Relaxed structures: P63/mmc TiSe(10-10) on P-6m2 WC(11-20)

3 cells of TiSe(10-10) on 5 of WC(11-20), with [1-213] along [1-10-2]; the film is strained by +2.9% and +0.1% in the plane and −1.0% along its normal. The learned potential PET-MAD placed the film on the substrate, for up to three pairs of terminations. DFT then relaxed up to 6 Å on each side of the interface, with the rest of the substrate held and the rest of the film rigid, and the same atoms of each slab alone.

The interface (40 C, 24 Se, 24 Ti and 40 W atoms), relaxed in r2SCAN+rVV10:
128
Lattice="-5.6658 5.0315 0 -8.4986 -5.0315 0 0 0 35.84" pbc="T T F"
C -7.081 -4.07 6.63
W -8.499 -2.609 6.597
W -5.666 -2.609 6.597
C -9.914 0.961 6.63
C -7.081 0.961 6.63
C -4.248 0.961 6.63
C -1.415 0.961 6.63
W -8.499 2.423 6.597
W -5.666 2.423 6.597
W -2.833 2.423 6.597
W -8.498 -5.025 7.894
C -9.916 -1.667 7.926
C -7.083 -1.667 7.926
C -4.25 -1.667 7.926
W -11.331 0.006 7.894
W -8.498 0.006 7.894
W -5.665 0.006 7.894
W -2.832 0.006 7.894
C -7.083 3.365 7.926
C -4.25 3.365 7.926
W -11.331 -2.506 9.395
W -8.499 -2.506 9.395
W -5.666 -2.506 9.395
C -12.75 0.836 9.395
C -9.917 0.836 9.395
C -7.084 0.836 9.395
C -4.251 0.836 9.395
C -1.418 0.836 9.395
W -8.499 2.526 9.395
W -5.666 2.526 9.395
C -9.917 -1.681 10.844
C -7.084 -1.681 10.844
C -4.251 -1.681 10.844
W -11.33 0 10.84
W -8.498 0 10.84
W -5.665 0 10.84
W -2.832 0 10.84
W 0.001 0 10.84
C -7.084 3.351 10.844
C -4.251 3.351 10.844
C -7.082 -4.189 12.293
W -11.329 -2.517 12.294
W -8.497 -2.516 12.304
W -5.665 -2.516 12.298
C -9.916 0.84 12.289
C -7.079 0.843 12.288
C -4.246 0.84 12.286
C -1.412 0.84 12.292
W -8.499 2.515 12.294
W -5.666 2.516 12.293
W -11.334 0.003 13.739
W -8.497 -0.002 13.736
W -5.661 0 13.742
W -2.83 0 13.735
C -7.078 3.351 13.74
C -4.253 3.358 13.733
C -9.899 -1.676 13.759
C -7.085 -1.685 13.762
C -4.241 -1.671 13.751
W 0 0.001 13.754
C -7.11 -4.184 15.231
W -11.323 -2.506 15.188
W -8.502 -2.509 15.249
W -5.659 -2.52 15.217
C -9.922 0.83 15.209
C -7.059 0.836 15.203
C -4.257 0.846 15.176
C -1.388 0.847 15.238
W -8.493 2.517 15.205
W -5.665 2.52 15.197
C -4.233 3.471 16.435
C -7.155 3.413 16.514
C -6.972 -1.621 16.574
W -8.532 -0.056 16.555
W -11.345 -0.036 16.622
W -5.648 -0.017 16.623
W -2.839 0.031 16.609
C -9.992 -1.609 16.701
W -5.686 4.961 16.691
C -4.227 -1.639 16.766
Ti -3.557 2.346 17.922
Ti -5.674 -2.565 18.044
Ti -8.248 2.755 18.119
Se -8.166 -3.158 18.461
Se -7.24 0.446 18.665
Ti -9.623 -0.936 18.849
Se -5.818 3.399 18.912
Ti -1.675 0.446 19.226
Ti -12.527 -0.024 19.465
Se -3.61 -0.795 20.314
Se -10.412 1.118 20.3
Se -11.22 -2.34 20.385
Se -7.552 -1.468 21.412
Se -8.49 -4.78 21.507
Se -6.508 1.862 21.521
Ti -6.357 -3.566 22.387
Ti -2.087 -1.121 22.429
Ti -5.394 -0.236 22.432
Ti -9.601 -2.679 22.53
Ti -8.638 0.624 22.499
Ti -4.442 3.192 22.478
Se -10.807 -0.596 23.349
Se -3.257 1.033 23.342
Se -4.208 -2.319 23.359
Se -7.964 -3.15 24.399
Se -7.02 0.205 24.399
Se -6.076 3.559 24.399
Ti -5.88 -1.885 25.375
Ti -9.104 -1.06 25.376
Ti -12.49 -0.208 25.375
Ti -1.55 0.617 25.376
Ti -4.936 1.469 25.375
Ti -8.16 2.294 25.376
Se -11.27 -2.311 26.142
Se -3.716 -0.634 26.142
Se -10.326 1.043 26.142
Se -8.438 -4.822 27.504
Se -7.494 -1.468 27.504
Se -6.55 1.887 27.504
Ti -6.115 -3.614 28.045
Ti -9.813 -2.676 28.046
Ti -2.259 -0.998 28.046
Ti -5.171 -0.26 28.045
Ti -8.869 0.679 28.046
Ti -4.227 3.094 28.045
Se -4.19 -2.307 29.295
Se -10.8 -0.63 29.295
Se -3.246 1.047 29.295

The strained slab of P63/mmc TiSe(10-10) alone (24 Se and 24 Ti atoms), relaxed in r2SCAN+rVV10:
48
Lattice="-5.6658 5.0315 0 -8.4986 -5.0315 0 0 0 24" pbc="T T F"
Se -7.92 -3.151 6.621
Se -6.976 0.203 6.621
Se -6.032 3.558 6.621
Ti -5.952 -1.845 7.852
Ti -8.943 -1.101 7.853
Ti -12.563 -0.169 7.852
Ti -1.389 0.575 7.853
Ti -5.008 1.51 7.852
Ti -7.999 2.252 7.853
Se -11.225 -2.312 8.334
Se -3.671 -0.635 8.334
Se -10.282 1.042 8.334
Se -8.392 -4.831 9.728
Se -7.448 -1.477 9.728
Se -6.504 1.877 9.728
Ti -6.233 -3.59 10.423
Ti -9.608 -2.719 10.422
Ti -2.054 -1.041 10.422
Ti -5.289 -0.236 10.422
Ti -8.664 0.636 10.421
Ti -4.345 3.118 10.422
Se -4.143 -2.316 11.441
Se -10.753 -0.639 11.441
Se -3.199 1.039 11.441
Se -7.921 -3.156 12.516
Se -6.976 0.199 12.516
Se -6.032 3.553 12.516
Ti -5.837 -1.892 13.492
Ti -9.061 -1.066 13.493
Ti -12.447 -0.215 13.492
Ti -1.506 0.611 13.493
Ti -4.893 1.463 13.492
Ti -8.116 2.288 13.493
Se -11.227 -2.317 14.259
Se -3.672 -0.64 14.259
Se -10.282 1.037 14.259
Se -8.395 -4.828 15.621
Se -7.451 -1.474 15.621
Se -6.506 1.881 15.621
Ti -9.77 -2.682 16.163
Ti -2.216 -1.004 16.163
Ti -5.127 -0.266 16.163
Ti -8.826 0.673 16.163
Ti -11.737 1.411 16.163
Ti -4.183 3.088 16.163
Se -4.147 -2.313 17.412
Se -10.757 -0.636 17.412
Se -3.202 1.041 17.412
